Relaxed structures from a DFT study of the reaction Si2H6(g) + H* → SiH3* + SiH4(g) (exchange with a surface group; the molecule's Si atom gives one of its own H atoms to the leaving group, and takes the surface's) at a surface Si atom on H-covered Si(001)-2×1

They can include metastable forms and reference structures, such as a clean host or a free molecule. Learned potentials proposed many of the starting structures, and made any amorphous part.

A slab (H54Si114), relaxed in r2SCAN+rVV10 with the first 64 atoms held:
168
Lattice="15.3748 0 0 0 15.3748 0 0 0 27.5" pbc="T T F"
H 1.922 0.789 6
H 5.766 0.789 6
H 9.609 0.789 6
H 13.453 0.789 6
H 1.922 3.055 6
H 5.766 3.055 6
H 9.609 3.055 6
H 13.453 3.055 6
H 1.922 4.633 6
H 5.766 4.633 6
H 9.609 4.633 6
H 13.453 4.633 6
H 1.922 6.899 6
H 5.766 6.899 6
H 9.609 6.899 6
H 13.453 6.899 6
H 1.922 8.476 6
H 5.766 8.476 6
H 9.609 8.476 6
H 13.453 8.476 6
H 1.922 10.742 6
H 5.766 10.742 6
H 9.609 10.742 6
H 13.453 10.742 6
H 1.922 12.32 6
H 5.766 12.32 6
H 9.609 12.32 6
H 13.453 12.32 6
H 1.922 14.586 6
H 5.766 14.586 6
H 9.609 14.586 6
H 13.453 14.586 6
Si 1.922 1.922 6.968
Si 5.766 1.922 6.968
Si 9.609 1.922 6.968
Si 13.453 1.922 6.968
Si 1.922 5.766 6.968
Si 5.766 5.766 6.968
Si 9.609 5.766 6.968
Si 13.453 5.766 6.968
Si 1.922 9.609 6.968
Si 5.766 9.609 6.968
Si 9.609 9.609 6.968
Si 13.453 9.609 6.968
Si 1.922 13.453 6.968
Si 5.766 13.453 6.968
Si 9.609 13.453 6.968
Si 13.453 13.453 6.968
Si 0 1.922 8.327
Si 3.844 1.922 8.327
Si 7.687 1.922 8.327
Si 11.531 1.922 8.327
Si 0 5.766 8.327
Si 3.844 5.766 8.327
Si 7.687 5.766 8.327
Si 11.531 5.766 8.327
Si 0 9.609 8.327
Si 3.844 9.609 8.327
Si 7.687 9.609 8.327
Si 11.531 9.609 8.327
Si 0 13.453 8.327
Si 3.844 13.453 8.327
Si 7.687 13.453 8.327
Si 11.531 13.453 8.327
Si 3.877 0 9.685
Si 7.654 0 9.684
Si 11.564 0 9.683
Si 15.342 0 9.683
Si 3.878 3.844 9.685
Si 7.653 3.844 9.685
Si 11.562 3.843 9.682
Si 15.343 3.843 9.682
Si 3.878 7.687 9.686
Si 7.653 7.687 9.686
Si 11.562 7.687 9.684
Si 15.344 7.687 9.683
Si 3.878 11.531 9.685
Si 7.653 11.531 9.685
Si 11.562 11.532 9.682
Si 15.343 11.532 9.682
Si 1.922 0 10.958
Si 9.609 0 10.958
Si 1.923 3.843 10.957
Si 9.608 3.843 10.957
Si 1.923 7.687 10.96
Si 9.608 7.687 10.96
Si 1.923 11.532 10.957
Si 9.608 11.532 10.957
Si 5.766 0 11.128
Si 13.453 0 11.123
Si 5.766 3.847 11.131
Si 13.453 3.839 11.118
Si 5.766 7.687 11.132
Si 13.453 7.687 11.121
Si 5.766 11.528 11.132
Si 13.453 11.536 11.118
Si 1.922 1.922 12.274
Si 9.609 1.922 12.274
Si 1.923 5.764 12.274
Si 9.608 5.764 12.274
Si 1.923 9.611 12.274
Si 9.608 9.611 12.274
Si 1.922 13.453 12.274
Si 9.609 13.453 12.274
Si 5.766 1.923 12.53
Si 13.453 1.921 12.524
Si 5.766 5.769 12.539
Si 13.453 5.759 12.514
Si 5.766 9.606 12.539
Si 13.453 9.615 12.514
Si 5.765 13.452 12.53
Si 13.453 13.454 12.524
Si 0.108 1.921 13.765
Si 3.733 1.922 13.769
Si 7.798 1.923 13.769
Si 11.423 1.921 13.765
Si 0.101 5.759 13.757
Si 3.73 5.763 13.777
Si 7.801 5.764 13.778
Si 11.43 5.759 13.757
Si 0.101 9.616 13.757
Si 3.73 9.611 13.778
Si 7.801 9.611 13.777
Si 11.43 9.616 13.757
Si 0.108 13.454 13.765
Si 3.733 13.452 13.769
Si 7.798 13.452 13.769
Si 11.423 13.454 13.765
Si 0.716 0 14.986
Si 3.124 0 14.988
Si 8.407 0 14.988
Si 10.815 0 14.986
Si 0.711 3.843 14.985
Si 3.119 3.841 14.993
Si 8.412 3.841 14.993
Si 10.82 3.843 14.985
Si 0.685 7.687 14.97
Si 3.084 7.687 14.973
Si 8.447 7.688 14.974
Si 10.846 7.688 14.97
Si 0.711 11.532 14.985
Si 3.119 11.534 14.993
Si 8.412 11.534 14.993
Si 10.82 11.532 14.985
H 5.766 5.985 16.303
H 5.767 9.388 16.291
H 0.178 0 16.379
H 3.658 0 16.382
H 7.873 0 16.382
H 11.352 0 16.379
H 0.171 3.845 16.377
H 3.649 3.835 16.388
H 7.882 3.834 16.388
H 11.36 3.846 16.377
H 0.156 7.687 16.366
H 3.559 7.686 16.39
H 7.972 7.688 16.391
H 11.375 7.688 16.366
H 0.171 11.529 16.377
H 3.649 11.541 16.388
H 7.881 11.54 16.388
H 11.36 11.53 16.377
Si 5.766 6.517 17.694
Si 5.757 8.866 17.685
H 4.563 5.99 18.388
H 6.976 5.998 18.384
H 4.542 9.389 18.363
H 6.955 9.399 18.384

A slab (H54Si114), relaxed in r2SCAN+rVV10 with the first 64 atoms held:
168
Lattice="15.3748 0 0 0 15.3748 0 0 0 27.5" pbc="T T F"
H 1.922 0.789 6
H 5.766 0.789 6
H 9.609 0.789 6
H 13.453 0.789 6
H 1.922 3.055 6
H 5.766 3.055 6
H 9.609 3.055 6
H 13.453 3.055 6
H 1.922 4.633 6
H 5.766 4.633 6
H 9.609 4.633 6
H 13.453 4.633 6
H 1.922 6.899 6
H 5.766 6.899 6
H 9.609 6.899 6
H 13.453 6.899 6
H 1.922 8.476 6
H 5.766 8.476 6
H 9.609 8.476 6
H 13.453 8.476 6
H 1.922 10.742 6
H 5.766 10.742 6
H 9.609 10.742 6
H 13.453 10.742 6
H 1.922 12.32 6
H 5.766 12.32 6
H 9.609 12.32 6
H 13.453 12.32 6
H 1.922 14.586 6
H 5.766 14.586 6
H 9.609 14.586 6
H 13.453 14.586 6
Si 1.922 1.922 6.968
Si 5.766 1.922 6.968
Si 9.609 1.922 6.968
Si 13.453 1.922 6.968
Si 1.922 5.766 6.968
Si 5.766 5.766 6.968
Si 9.609 5.766 6.968
Si 13.453 5.766 6.968
Si 1.922 9.609 6.968
Si 5.766 9.609 6.968
Si 9.609 9.609 6.968
Si 13.453 9.609 6.968
Si 1.922 13.453 6.968
Si 5.766 13.453 6.968
Si 9.609 13.453 6.968
Si 13.453 13.453 6.968
Si 0 1.922 8.327
Si 3.844 1.922 8.327
Si 7.687 1.922 8.327
Si 11.531 1.922 8.327
Si 0 5.766 8.327
Si 3.844 5.766 8.327
Si 7.687 5.766 8.327
Si 11.531 5.766 8.327
Si 0 9.609 8.327
Si 3.844 9.609 8.327
Si 7.687 9.609 8.327
Si 11.531 9.609 8.327
Si 0 13.453 8.327
Si 3.844 13.453 8.327
Si 7.687 13.453 8.327
Si 11.531 13.453 8.327
Si 3.876 -0.001 9.683
Si 7.654 0 9.683
Si 11.566 -0.001 9.682
Si 15.342 0 9.684
Si 3.877 3.844 9.685
Si 7.654 3.844 9.685
Si 11.563 3.844 9.685
Si 15.342 3.844 9.684
Si 3.877 7.687 9.685
Si 7.654 7.687 9.685
Si 11.563 7.686 9.685
Si 15.342 7.687 9.685
Si 3.876 11.531 9.683
Si 7.654 11.531 9.683
Si 11.565 11.532 9.682
Si 15.342 11.531 9.683
Si 1.922 0 10.958
Si 1.922 3.844 10.959
Si 9.608 3.846 10.96
Si 1.922 7.686 10.96
Si 9.609 7.685 10.96
Si 1.922 11.531 10.958
Si 9.611 11.533 10.954
Si 9.611 15.373 10.954
Si 5.764 -0.001 11.124
Si 13.453 0 11.125
Si 5.765 3.846 11.128
Si 13.452 3.843 11.125
Si 5.765 7.686 11.128
Si 13.452 7.687 11.126
Si 5.764 11.531 11.125
Si 13.453 11.532 11.124
Si 1.922 1.922 12.274
Si 9.614 1.919 12.267
Si 1.923 5.765 12.278
Si 9.605 5.766 12.283
Si 1.922 9.609 12.274
Si 9.613 9.612 12.267
Si 1.922 13.453 12.274
Si 9.609 13.453 12.273
Si 5.763 1.921 12.524
Si 13.453 1.921 12.526
Si 5.764 5.766 12.536
Si 13.451 5.764 12.528
Si 5.763 9.609 12.526
Si 13.454 9.611 12.524
Si 5.765 13.453 12.527
Si 13.453 13.453 12.527
Si 0.109 1.921 13.766
Si 3.734 1.921 13.768
Si 7.798 1.916 13.753
Si 11.423 1.921 13.765
Si 0.107 5.764 13.767
Si 3.733 5.765 13.778
Si 7.793 5.767 13.784
Si 11.422 5.764 13.772
Si 0.108 9.61 13.765
Si 3.734 9.609 13.77
Si 7.799 9.615 13.755
Si 11.424 9.611 13.764
Si 0.109 13.453 13.767
Si 3.734 13.452 13.768
Si 7.797 13.453 13.767
Si 11.422 13.453 13.767
Si 0.717 0 14.986
Si 3.126 -0.001 14.987
Si 8.405 0.001 14.983
Si 10.813 0 14.986
Si 0.714 3.842 14.987
Si 3.122 3.84 14.991
Si 8.407 3.83 14.976
Si 10.814 3.84 14.99
Si 0.71 7.688 14.984
Si 3.117 7.689 14.99
Si 8.414 7.703 14.978
Si 10.82 7.691 14.987
Si 0.717 11.531 14.987
Si 3.125 11.531 14.988
Si 8.406 11.53 14.984
Si 10.814 11.531 14.985
H 0.181 -0.001 16.38
H 3.661 0 16.381
H 7.867 0.007 16.376
H 11.348 0.001 16.38
H 0.177 3.841 16.38
H 3.651 3.831 16.387
H 7.86 3.78 16.364
H 11.344 3.835 16.385
H 0.174 7.689 16.378
H 3.637 7.697 16.389
H 11.351 7.697 16.382
H 7.885 7.754 16.373
H 0.181 11.53 16.38
H 3.66 11.532 16.382
H 7.868 11.524 16.377
H 11.349 11.53 16.379
H 5.88 5.746 16.451
H 9.235 5.82 17.737
Si 6.043 6.079 17.892
H 5.834 7.539 18.064
H 4.988 5.362 18.657
Si 8.157 5.471 18.699
H 8.223 4.012 18.967
H 8.415 6.194 19.972

A slab (H54Si114), relaxed in r2SCAN+rVV10 with the first 64 atoms held:
168
Lattice="15.3748 0 0 0 15.3748 0 0 0 27.5" pbc="T T F"
H 1.922 0.789 6
H 5.766 0.789 6
H 9.609 0.789 6
H 13.453 0.789 6
H 1.922 3.055 6
H 5.766 3.055 6
H 9.609 3.055 6
H 13.453 3.055 6
H 1.922 4.633 6
H 5.766 4.633 6
H 9.609 4.633 6
H 13.453 4.633 6
H 1.922 6.899 6
H 5.766 6.899 6
H 9.609 6.899 6
H 13.453 6.899 6
H 1.922 8.476 6
H 5.766 8.476 6
H 9.609 8.476 6
H 13.453 8.476 6
H 1.922 10.742 6
H 5.766 10.742 6
H 9.609 10.742 6
H 13.453 10.742 6
H 1.922 12.32 6
H 5.766 12.32 6
H 9.609 12.32 6
H 13.453 12.32 6
H 1.922 14.586 6
H 5.766 14.586 6
H 9.609 14.586 6
H 13.453 14.586 6
Si 1.922 1.922 6.968
Si 5.766 1.922 6.968
Si 9.609 1.922 6.968
Si 13.453 1.922 6.968
Si 1.922 5.766 6.968
Si 5.766 5.766 6.968
Si 9.609 5.766 6.968
Si 13.453 5.766 6.968
Si 1.922 9.609 6.968
Si 5.766 9.609 6.968
Si 9.609 9.609 6.968
Si 13.453 9.609 6.968
Si 1.922 13.453 6.968
Si 5.766 13.453 6.968
Si 9.609 13.453 6.968
Si 13.453 13.453 6.968
Si 0 1.922 8.327
Si 3.844 1.922 8.327
Si 7.687 1.922 8.327
Si 11.531 1.922 8.327
Si 0 5.766 8.327
Si 3.844 5.766 8.327
Si 7.687 5.766 8.327
Si 11.531 5.766 8.327
Si 0 9.609 8.327
Si 3.844 9.609 8.327
Si 7.687 9.609 8.327
Si 11.531 9.609 8.327
Si 0 13.453 8.327
Si 3.844 13.453 8.327
Si 7.687 13.453 8.327
Si 11.531 13.453 8.327
Si 3.877 0 9.684
Si 7.654 0 9.684
Si 11.564 0 9.684
Si 15.342 0 9.684
Si 3.877 3.844 9.684
Si 7.655 3.844 9.684
Si 11.564 3.843 9.684
Si 15.342 3.844 9.684
Si 3.876 7.687 9.684
Si 7.654 7.688 9.683
Si 11.565 7.688 9.683
Si 15.342 7.687 9.684
Si 3.876 11.531 9.684
Si 7.654 11.531 9.684
Si 11.564 11.531 9.684
Si 15.342 11.531 9.684
Si 1.922 0 10.958
Si 9.609 -0.001 10.956
Si 1.922 3.844 10.958
Si 9.609 3.843 10.959
Si 1.922 7.687 10.958
Si 9.609 7.689 10.956
Si 1.922 11.531 10.958
Si 9.609 11.531 10.957
Si 5.765 0 11.126
Si 13.453 0 11.126
Si 5.766 3.844 11.126
Si 13.452 3.843 11.126
Si 5.765 7.688 11.125
Si 13.453 7.688 11.126
Si 5.766 11.531 11.126
Si 13.453 11.531 11.126
Si 1.922 1.922 12.274
Si 9.61 1.919 12.273
Si 1.922 5.765 12.274
Si 9.609 5.768 12.272
Si 1.922 9.609 12.274
Si 9.609 9.609 12.273
Si 1.922 13.453 12.274
Si 9.609 13.453 12.273
Si 5.766 1.921 12.528
Si 13.453 1.921 12.528
Si 5.765 5.766 12.527
Si 13.453 5.766 12.527
Si 5.766 9.609 12.528
Si 13.453 9.609 12.528
Si 5.766 13.453 12.527
Si 13.453 13.453 12.528
Si 0.109 1.922 13.768
Si 3.734 1.922 13.768
Si 7.797 1.918 13.767
Si 11.421 1.918 13.767
Si 0.109 5.765 13.768
Si 3.734 5.766 13.768
Si 7.797 5.769 13.765
Si 11.421 5.769 13.766
Si 0.109 9.609 13.767
Si 3.734 9.609 13.767
Si 7.797 9.608 13.768
Si 11.421 9.609 13.767
Si 0.109 13.453 13.767
Si 3.734 13.453 13.767
Si 7.797 13.453 13.766
Si 11.421 13.454 13.767
Si 0.718 0 14.987
Si 3.126 0 14.987
Si 0.718 3.843 14.987
Si 3.126 3.844 14.987
Si 8.404 3.845 14.979
Si 10.815 3.844 14.979
Si 0.718 7.687 14.987
Si 3.126 7.687 14.987
Si 8.405 7.688 14.991
Si 10.813 7.688 14.991
Si 0.718 11.531 14.987
Si 3.126 11.531 14.987
Si 8.405 11.531 14.986
Si 10.813 11.531 14.986
Si 8.405 15.372 14.991
Si 10.814 15.373 14.992
H 0.182 -0.001 16.381
H 3.662 0 16.381
H 0.182 3.843 16.381
H 3.662 3.844 16.381
H 7.843 3.845 16.362
H 11.373 3.847 16.364
H 0.182 7.687 16.381
H 3.661 7.688 16.381
H 7.863 7.691 16.382
H 11.355 7.693 16.382
H 0.182 11.531 16.381
H 3.661 11.531 16.381
H 7.87 11.531 16.38
H 11.349 11.532 16.38
H 7.862 15.366 16.381
H 11.356 15.367 16.382
H 9.524 1.986 17.556
H 9.698 5.674 17.647
Si 9.966 2.693 18.787
Si 9.217 4.909 18.828
H 11.448 2.64 18.855
H 7.733 4.96 18.851
H 9.415 1.969 19.963
H 9.729 5.574 20.054

A slab (H50Si113), relaxed in r2SCAN+rVV10 with the first 64 atoms held:
163
Lattice="15.3748 0 0 0 15.3748 0 0 0 27.5" pbc="T T F"
H 1.922 0.789 6
H 5.766 0.789 6
H 9.609 0.789 6
H 13.453 0.789 6
H 1.922 3.055 6
H 5.766 3.055 6
H 9.609 3.055 6
H 13.453 3.055 6
H 1.922 4.633 6
H 5.766 4.633 6
H 9.609 4.633 6
H 13.453 4.633 6
H 1.922 6.899 6
H 5.766 6.899 6
H 9.609 6.899 6
H 13.453 6.899 6
H 1.922 8.476 6
H 5.766 8.476 6
H 9.609 8.476 6
H 13.453 8.476 6
H 1.922 10.742 6
H 5.766 10.742 6
H 9.609 10.742 6
H 13.453 10.742 6
H 1.922 12.32 6
H 5.766 12.32 6
H 9.609 12.32 6
H 13.453 12.32 6
H 1.922 14.586 6
H 5.766 14.586 6
H 9.609 14.586 6
H 13.453 14.586 6
Si 1.922 1.922 6.968
Si 5.766 1.922 6.968
Si 9.609 1.922 6.968
Si 13.453 1.922 6.968
Si 1.922 5.766 6.968
Si 5.766 5.766 6.968
Si 9.609 5.766 6.968
Si 13.453 5.766 6.968
Si 1.922 9.609 6.968
Si 5.766 9.609 6.968
Si 9.609 9.609 6.968
Si 13.453 9.609 6.968
Si 1.922 13.453 6.968
Si 5.766 13.453 6.968
Si 9.609 13.453 6.968
Si 13.453 13.453 6.968
Si 0 1.922 8.327
Si 3.844 1.922 8.327
Si 7.687 1.922 8.327
Si 11.531 1.922 8.327
Si 0 5.766 8.327
Si 3.844 5.766 8.327
Si 7.687 5.766 8.327
Si 11.531 5.766 8.327
Si 0 9.609 8.327
Si 3.844 9.609 8.327
Si 7.687 9.609 8.327
Si 11.531 9.609 8.327
Si 0 13.453 8.327
Si 3.844 13.453 8.327
Si 7.687 13.453 8.327
Si 11.531 13.453 8.327
Si 3.876 0 9.684
Si 7.655 0 9.684
Si 11.564 0 9.684
Si 15.342 0 9.684
Si 3.877 3.844 9.684
Si 7.654 3.844 9.684
Si 11.564 3.843 9.683
Si 15.342 3.844 9.684
Si 3.876 7.687 9.684
Si 7.654 7.687 9.684
Si 11.563 7.687 9.684
Si 15.342 7.687 9.684
Si 3.877 11.531 9.684
Si 7.654 11.531 9.684
Si 11.565 11.532 9.683
Si 15.342 11.531 9.684
Si 1.922 0 10.958
Si 9.609 0 10.958
Si 1.922 3.844 10.958
Si 9.61 3.842 10.956
Si 1.922 7.687 10.959
Si 9.609 7.687 10.959
Si 1.922 11.531 10.958
Si 9.61 11.533 10.955
Si 5.765 0 11.125
Si 13.452 0 11.127
Si 5.766 3.844 11.127
Si 13.453 3.843 11.125
Si 5.765 7.687 11.126
Si 13.452 7.687 11.126
Si 5.766 11.53 11.127
Si 13.453 11.532 11.125
Si 1.922 1.922 12.274
Si 9.61 1.922 12.273
Si 1.922 5.766 12.275
Si 9.609 5.763 12.272
Si 1.922 9.609 12.275
Si 9.61 9.612 12.271
Si 1.922 13.453 12.274
Si 9.609 13.453 12.274
Si 5.765 1.922 12.527
Si 13.452 1.922 12.528
Si 5.765 5.767 12.529
Si 13.452 5.764 12.526
Si 5.765 9.608 12.529
Si 13.452 9.611 12.526
Si 5.765 13.453 12.527
Si 13.452 13.453 12.528
Si 0.109 1.922 13.768
Si 3.734 1.922 13.768
Si 7.796 1.922 13.765
Si 11.421 1.922 13.769
Si 0.108 5.764 13.766
Si 3.734 5.766 13.77
Si 7.798 5.767 13.766
Si 11.421 5.762 13.766
Si 0.108 9.61 13.766
Si 3.734 9.608 13.771
Si 7.8 9.609 13.763
Si 11.421 9.612 13.765
Si 0.109 13.453 13.767
Si 3.734 13.453 13.768
Si 7.796 13.453 13.766
Si 11.421 13.452 13.769
Si 0.717 0 14.987
Si 3.126 0 14.987
Si 8.404 0 14.986
Si 10.812 0 14.987
Si 0.717 3.844 14.987
Si 3.126 3.844 14.988
Si 8.402 3.843 14.987
Si 10.81 3.843 14.989
Si 0.712 7.687 14.984
Si 3.119 7.687 14.989
Si 8.405 7.688 14.994
Si 10.812 7.687 14.978
Si 0.717 11.531 14.987
Si 3.125 11.531 14.988
Si 8.402 11.531 14.987
Si 10.811 11.531 14.989
H 0.182 0 16.381
H 3.661 0 16.381
H 7.867 0 16.379
H 11.347 0 16.381
H 0.181 3.844 16.381
H 3.661 3.844 16.382
H 7.864 3.835 16.38
H 11.345 3.847 16.383
H 0.176 7.687 16.378
H 3.642 7.687 16.387
H 11.343 7.688 16.375
H 0.181 11.53 16.381
H 3.66 11.532 16.382
H 7.863 11.532 16.379
H 11.346 11.53 16.383
Si 7.628 7.712 17.197
H 6.148 7.842 17.23
H 8.012 6.456 17.891
H 8.225 8.86 17.928
